Relaxed surfaces of MgIrCoS4 (Imma)

Miller indices refer to the conventional cell with roughly a = 6.9 Å, b = 7.2 Å, c = 10.0 Å. A slab's termination, or an adsorbate's site, needn't be the most stable one. Unless it was free, the lattice is the bulk crystal's, which may come from another functional.

A (001) slab (12 Co, 12 Ir, 12 Mg and 48 S atoms), relaxed in r2SCAN with the first 30 atoms held:
84
Lattice="7.166 0 0 0 13.8671 0 0 0 29.2274" pbc="T T F"
Mg 1.792 3.467 12.129
Mg 1.792 10.4 12.129
S 3.865 0 13.213
S 6.884 0 13.213
S 3.865 6.934 13.213
S 6.884 6.934 13.213
Co 5.375 1.733 13.333
Co 5.375 5.2 13.333
Co 5.375 8.667 13.333
Co 5.375 12.134 13.333
S 3.865 3.467 13.453
S 6.884 3.467 13.453
S 3.865 10.4 13.453
S 6.884 10.4 13.453
Mg 1.792 0 14.536
Mg 1.792 6.934 14.536
S 5.375 1.926 15.611
S 5.375 5.008 15.611
S 5.375 8.86 15.611
S 5.375 11.941 15.611
Ir 0 3.467 15.817
Ir 3.583 3.467 15.817
Ir 0 10.4 15.817
Ir 3.583 10.4 15.817
S 1.792 1.926 16.023
S 1.792 5.008 16.023
S 1.792 8.86 16.023
S 1.792 11.941 16.023
Mg 5.375 0 17.098
Mg 5.375 6.934 17.098
S 3.57 10.756 8.144
Mg 5.177 12.726 8.211
S 0.296 3.55 8.342
S 0.458 10.454 8.323
S 3.201 0.159 8.42
S 3.159 3.518 8.362
S 0.2 13.818 8.419
S 0.349 7.012 8.475
S 3.287 6.956 8.457
Co 1.829 8.656 8.548
Co 1.831 12.2 8.523
Co 1.711 1.881 8.562
Co 1.761 5.259 8.558
Mg 5.325 3.485 9.474
Mg 5.501 10.17 9.497
S 1.765 1.524 10.699
S 1.789 5.433 10.69
S 1.811 8.444 10.685
S 1.795 12.374 10.672
Ir 0.007 0.003 10.857
Ir 3.555 0.022 10.85
Ir 0.022 6.928 10.868
Ir 3.564 6.922 10.87
S 5.37 1.562 11.045
S 5.375 12.295 10.988
S 5.38 5.381 11.051
S 5.373 8.445 11.086
S 3.233 10.4 18.149
S 0.307 3.466 18.202
S 3.336 3.466 18.183
S 0.221 10.4 18.217
Co 1.828 1.718 18.293
Co 1.828 5.215 18.293
Co 1.772 8.654 18.291
Co 1.772 12.145 18.292
S 0.344 0.014 18.432
S 0.345 6.918 18.434
S 3.274 6.966 18.431
S 3.274 13.833 18.431
Mg 5.168 10.397 19.484
Mg 5.392 3.467 19.607
S 1.906 1.508 20.577
S 1.906 5.425 20.577
S 1.82 8.522 20.596
S 1.82 12.277 20.596
Ir 0.093 0.016 20.662
Ir 0.093 6.916 20.663
Ir 3.658 6.988 20.653
Ir 3.658 13.812 20.652
S 5.414 1.429 20.913
S 5.415 5.504 20.915
S 5.572 8.576 21.058
Mg 0.291 10.4 21.121
S 5.571 12.224 21.053

A (101) slab (8 Co, 8 Ir, 8 Mg and 32 S atoms), relaxed in r2SCAN:
56
Lattice="7.0391 0 0 -0.2562 12.3364 0 0 0 25.6929" pbc="T T F"
Co -0.007 2.087 7.547
Mg 3.212 12.308 8.108
Mg 6.757 6.202 8.443
S 4.843 7.441 8.642
S 1.546 1.232 8.718
S 5.457 1.164 8.656
S 0.013 3.844 8.728
S 1.744 7.278 8.701
S 3.377 4.086 8.816
S 3.35 10.118 8.775
S 6.751 10.257 8.782
Ir 5.186 3.101 10.014
Ir 3.358 6.165 9.987
Ir 1.526 9.251 9.969
Co 5.074 9.277 9.998
Ir 6.761 12.3 9.998
Co 1.725 3.105 10.053
S 3.351 8.246 11.15
S -0.023 2.066 11.208
S 6.765 8.502 11.329
S 3.404 2.366 11.367
S 1.874 4.94 11.372
S 4.912 5.01 11.367
S 1.238 11.138 11.359
S 5.264 11.088 11.355
Mg -0.116 6.182 12.131
Mg 3.263 12.327 12.066
Co 6.785 10.245 12.832
Co 3.412 4.111 12.861
Mg 6.935 2.029 13.627
Mg 3.275 8.173 13.562
S 1.921 3.217 14.334
S 4.933 3.267 14.338
S 5.286 9.346 14.325
S 1.285 9.416 14.32
S -0.246 11.99 14.325
S 3.433 5.854 14.364
S 6.847 6.11 14.543
S 3.182 12.29 14.485
Co 1.433 11.251 15.64
Ir 3.437 2.056 15.695
Ir 1.632 5.105 15.724
Co 5.124 5.079 15.694
Ir 6.84 8.191 15.706
Ir 5.012 11.255 15.679
S 3.447 4.098 16.911
S 6.848 4.238 16.918
S 6.82 10.27 16.877
S 1.869 0.788 16.975
S 4.997 0.855 17.037
S 1.415 7.078 16.992
S 3.146 10.512 16.965
S 5.354 6.914 17.051
Mg 3.44 8.153 17.25
Mg 6.986 2.048 17.585
Co 3.165 12.269 18.146

A (001) slab (6 Co, 6 Ir, 6 Mg and 24 S atoms), relaxed in r2SCAN with the first 14 atoms held:
42
Lattice="6.9336 0 0 0 7.166 0 0 0 28.1524" pbc="T T F"
S 1.926 5.375 12.129
S 5.008 5.375 12.129
Ir 3.467 0 12.335
Ir 3.467 3.583 12.335
S 1.926 1.792 12.541
S 5.008 1.792 12.541
Mg 0 5.375 13.616
S 3.467 0.282 14.7
S 3.467 3.301 14.7
Co 1.733 1.792 14.82
Co 5.2 1.792 14.82
S 0 0.282 14.94
S 0 3.301 14.94
Mg 3.467 5.375 16.023
S 1.474 1.792 7.223
S 5.46 1.792 7.223
Ir 0 3.597 7.526
Ir 0 7.152 7.526
S 1.561 5.375 7.564
S 5.373 5.375 7.564
Mg 3.467 1.792 8.538
S 0 3.924 9.736
S 0 6.825 9.736
Co 1.723 5.375 9.861
Co 5.211 5.375 9.861
S 3.467 3.849 9.967
S 3.467 6.9 9.967
Mg 0 1.792 10.984
S 1.576 1.792 17.161
S 5.357 1.792 17.161
Ir 0 3.628 17.293
Ir 0 7.121 17.293
S 1.518 5.375 17.455
S 5.416 5.375 17.455
Mg 3.467 1.792 18.716
Mg 0 1.792 19.254
Co 1.789 5.375 19.618
Co 5.145 5.375 19.618
S 0 3.985 19.812
S 0 6.764 19.812
S 3.467 3.93 19.863
S 3.467 6.819 19.863

A (110) slab (12 Co, 12 Ir, 12 Mg and 48 S atoms), relaxed in r2SCAN with the first 30 atoms held:
84
Lattice="7.0391 0 0 -0.0467 14.0781 0 0 0 29.2688" pbc="T T F"
Mg 0.109 1.7 12.143
Mg 0.085 8.739 12.143
S 5.15 5.222 13.192
S 5.126 12.261 13.192
S 2.099 5.215 13.25
S 2.076 12.254 13.25
Ir 3.624 3.404 13.389
Co 3.613 6.923 13.389
Ir 3.601 10.443 13.389
Co 3.589 13.962 13.389
S 5.15 1.592 13.527
S 5.126 8.632 13.527
S 2.099 1.585 13.585
S 2.076 8.624 13.585
Mg 0.101 5.107 14.634
Mg 0.077 12.146 14.634
S 3.635 0.054 15.684
S 3.632 3.105 15.742
S 3.612 7.093 15.684
S 3.609 10.144 15.742
Co 1.929 1.586 15.88
Ir 5.448 1.586 15.88
Co 1.905 8.625 15.88
Ir 5.425 8.625 15.88
S 0.225 0.066 16.019
S 0.202 7.105 16.019
S 0.222 3.117 16.077
S 0.199 10.156 16.077
Mg 3.733 5.104 17.126
Mg 3.71 12.143 17.126
S 5.064 8.41 7.955
Mg 3.643 6.418 8.084
S 1.499 1.779 8.33
S 5.64 1.778 8.318
S 1.265 8.837 8.326
S 1.534 5.295 8.48
Ir 6.886 6.983 8.496
S 1.451 12.174 8.535
Ir -0.013 14.005 8.525
Co 0.031 3.406 8.617
S 5.522 5.052 8.592
Co 6.966 10.599 8.627
S 5.44 12.222 8.613
Mg 3.572 1.694 9.57
Mg 3.36 8.938 9.58
S 6.999 6.695 10.724
S 6.988 13.744 10.745
S -0.003 3.714 10.771
S 6.955 10.776 10.766
Ir 1.776 5.226 10.907
Co 5.326 5.198 10.904
Ir 1.748 12.274 10.914
Co 5.298 12.283 10.92
S 3.611 3.694 11.034
S 3.596 6.793 11.034
S 3.595 10.78 11.055
S 3.575 13.811 11.094
S 1.742 1.57 18.203
S 5.72 1.568 18.238
S 1.796 8.614 18.204
S 5.796 8.62 18.196
Co 0.195 3.287 18.359
Ir 0.233 6.779 18.359
Co 0.222 10.324 18.362
Ir 0.16 13.811 18.358
S 1.685 4.967 18.53
S 5.751 5.004 18.515
S 1.661 12.032 18.538
S 5.724 11.972 18.52
Mg 3.92 8.534 19.572
Mg 3.742 1.47 19.738
S 0.109 3.498 20.647
Co 5.479 5.018 20.662
S 0.152 10.415 20.697
Co 5.459 11.95 20.668
S 0.079 13.478 20.741
Ir 1.95 4.959 20.751
S 0.183 6.57 20.794
Ir 1.919 12.003 20.763
S 3.826 3.59 20.933
S 3.797 13.394 20.904
S 3.613 6.65 21.068
S 3.573 10.323 21.156
Mg 1.679 8.502 21.253

A (103) slab (16 Co, 16 Ir, 16 Mg and 64 S atoms), relaxed in r2SCAN:
112
Lattice="12.0705 0 0 4.2543 13.6861 0 0 0 26.2764" pbc="T T F"
S 13.322 6.953 7.722
S 14.448 10.649 7.723
S 10.435 0.815 7.871
S 11.349 3.675 7.856
S 5.241 4.038 7.971
S 7.269 10.828 8.047
S 4.051 0.638 8.124
Mg 2.827 4.977 8.247
S 6.184 7.431 8.287
Mg 4.777 11.406 8.258
Ir 5.943 1.908 8.69
Ir 9.103 12.174 8.705
Co 12.159 1.85 8.816
Ir 7.043 5.314 8.758
Ir 8.078 8.734 8.757
Mg 13.424 12.543 8.825
Co 9.942 2.555 8.925
Mg 11.434 5.974 8.87
Co 14.629 8.559 8.858
S 10.033 10.029 9.031
S 7.902 3.152 9.264
S 11.034 13.432 9.339
S 8.991 6.603 9.393
S 1.987 2.901 9.483
S 5.324 13.607 9.464
S 3.436 6.749 9.794
S 4.308 9.562 9.778
Co 3.047 0.949 10.15
Co 5.32 7.706 10.419
S 5.027 1.85 10.744
S 8.396 12.783 10.735
S 11.234 2.162 10.817
S 13.599 8.875 10.789
S 6.433 5.808 10.873
S 7.291 8.65 10.855
Mg 11.209 9.644 11.094
S 14.331 12.345 11.132
S 12.293 5.637 11.193
Mg 8.915 2.864 11.466
Co 6.024 0.008 11.569
Ir 13.109 3.462 11.621
Co 8.279 6.806 11.65
Ir 16.248 13.682 11.582
Ir 3.192 10.227 11.734
Ir 2.182 6.846 11.769
Mg 7.167 10.918 11.759
Mg 5.139 4.012 11.976
S 1.875 1.281 12.117
S 4.123 8.107 12.36
S 11.277 11.77 12.395
S 7.905 0.953 12.493
S 10.161 7.84 12.469
S 4.922 11.639 12.508
S 2.845 4.703 12.562
S 9.257 4.963 12.57
Co 13.221 12.725 13.1
Co 11.205 5.947 13.177
S 10.915 0.023 13.706
S 5.256 0.283 13.714
S 12.267 4.033 13.783
S 7.434 7.033 13.768
S 14.265 10.832 13.808
S 13.15 6.902 13.882
S 8.233 10.565 13.916
S 6.226 3.705 14.16
Mg 2.962 0.974 14.301
Mg 5.188 7.754 14.517
Ir 9.164 8.445 14.542
Ir 10.174 11.826 14.507
Co 4.077 11.866 14.627
Ir 7.063 1.524 14.656
Co 2.078 4.978 14.707
Ir 8.178 4.99 14.695
Mg 11.257 2.122 14.81
S 10.095 6.327 15.145
S 12.134 13.035 15.084
Mg 13.218 9.028 15.182
S 5.065 10.022 15.421
S 5.923 12.864 15.404
S 8.938 2.824 15.459
S 3.074 3.136 15.532
S 3.96 5.889 15.542
S 10.827 9.797 15.488
Co 7.035 10.966 15.857
Co 5.055 4.037 16.126
S 8.047 9.11 16.499
S 8.92 11.923 16.482
S 6.114 2.085 16.794
S 7.031 5.066 16.812
S 13.392 5.24 16.937
S 15.435 12.069 16.883
S 12.27 1.834 17.013
S 14.393 8.643 17.245
Co 10.23 2.431 17.352
Co 9.797 10.113 17.418
Mg 12.992 12.698 17.407
Co 8.012 3.136 17.461
Mg 11.002 6.129 17.452
Ir 4.278 9.938 17.52
Ir 5.313 13.358 17.519
Ir 2.158 3.078 17.586
Ir 3.253 6.498 17.571
Mg 5.275 0.009 18.029
Mg 7.578 7.266 18.018
S 6.171 11.242 17.989
S 4.051 4.348 18.152
S 5.087 7.844 18.23
S 2.86 0.948 18.306
S 8.823 1.311 18.421
S 9.737 4.171 18.405
S 9.978 8.023 18.553
S 11.104 11.719 18.555

A (121) slab (16 Co, 16 Ir, 16 Mg and 64 S atoms), relaxed in r2SCAN:
112
Lattice="12.0705 0 0 4.01 13.495 0 0 0 26.4457" pbc="T T F"
S 9.073 6.792 7.63
S 11.811 12.906 7.615
S 8.009 3.019 7.653
S 11.218 9.834 7.894
S 5.057 9.612 8.014
S 3.08 2.905 8.052
Mg 5.541 2.28 8.248
S 6.085 12.854 8.165
S 4.097 6.103 8.296
Mg 7.42 8.629 8.265
Co 12.661 11.229 8.521
Ir 1.282 1.522 8.695
Ir 3.262 8.259 8.703
Co 2.284 4.872 8.815
Ir 7.787 5.108 8.833
Co 4.317 11.616 8.766
Ir 10.191 11.72 8.814
Mg 9.015 1.186 8.895
Mg 10.93 7.605 8.96
S 12.452 3.673 9.107
S 14.463 10.374 9.102
S 11.395 0.215 9.269
S 13.366 6.922 9.288
S 5.084 0.17 9.631
S 8.212 10.65 9.569
S 6.014 4.028 9.848
S 6.892 6.948 9.939
Co 7.108 12.584 10.196
Co 4.982 5.894 10.429
S 1.969 0.93 10.728
S 5.16 11.605 10.748
S 3.033 4.894 10.832
S 3.848 7.775 10.83
S 8.726 4.81 10.893
S 10.798 11.508 11.004
Mg 11.123 3.953 11.104
S 7.961 1.26 11.215
Mg 13.132 10.666 11.243
S 9.913 7.957 11.276
Ir 4.044 13.469 11.603
Co 6.078 0.014 11.728
Ir 14.001 6.774 11.656
Ir 7.073 3.409 11.82
Co 8.028 6.757 11.848
Ir 9.067 10.132 11.755
Mg 3.065 2.743 11.954
Mg 5.013 9.533 12.08
S 8.178 12.302 12.227
S 6.15 5.544 12.412
S 10.994 1.913 12.533
S 12.023 5.753 12.535
S 14.148 12.468 12.534
S 5.332 1.995 12.559
S 7.281 8.774 12.594
S 12.945 8.679 12.654
Co 9.062 0.888 13.188
Co 10.987 7.647 13.258
S 11.114 13.35 13.791
S 8.026 2.782 13.911
S 2.647 6.54 13.887
S 9.055 6.622 13.912
S 9.912 9.562 13.911
S 4.709 13.256 13.852
S 1.829 2.991 14.034
S 3.811 9.728 14.218
Mg 6.977 12.496 14.366
Mg 4.915 5.792 14.492
Co 12.022 1.778 14.598
Ir 12.977 5.125 14.626
Co 13.972 8.521 14.718
Ir 14.992 11.898 14.691
Ir 6.049 1.761 14.79
Ir 7.945 8.56 14.842
S 10.137 0.578 15.169
S 12.088 7.274 15.231
Mg 10.928 11.363 15.203
Mg 8.926 4.581 15.342
S 13.262 10.522 15.442
S 4.131 0.76 15.616
S 4.946 3.641 15.614
S 11.323 3.725 15.553
S 6.01 7.604 15.718
S 6.83 10.425 15.698
Co 2.997 2.64 16.017
Co 4.882 9.446 16.25
S 1.087 1.587 16.506
S 1.965 4.507 16.598
S 2.896 8.365 16.815
S 3.778 11.38 16.877
S 6.684 1.613 17.158
S 8.654 8.32 17.177
S 7.597 4.862 17.339
S 9.597 11.656 17.344
Mg 9.119 0.93 17.486
Ir 12.262 3.427 17.613
Co 5.695 3.663 17.631
Mg 11.035 7.348 17.551
Ir 13.869 10.309 17.631
Ir 4.717 0.276 17.742
Co 7.673 10.414 17.679
Ir 6.698 7.013 17.751
Co 11.398 10.801 17.925
S 3.882 2.432 18.15
Mg 2.438 6.255 18.198
Mg 4.57 13.4 18.181
S 5.904 9.176 18.281
S 4.899 5.63 18.393
S 6.932 12.418 18.432
S 12.842 12.196 18.552
S 10.977 1.743 18.816
S 12.04 5.516 18.793
S 12.249 9.123 18.831
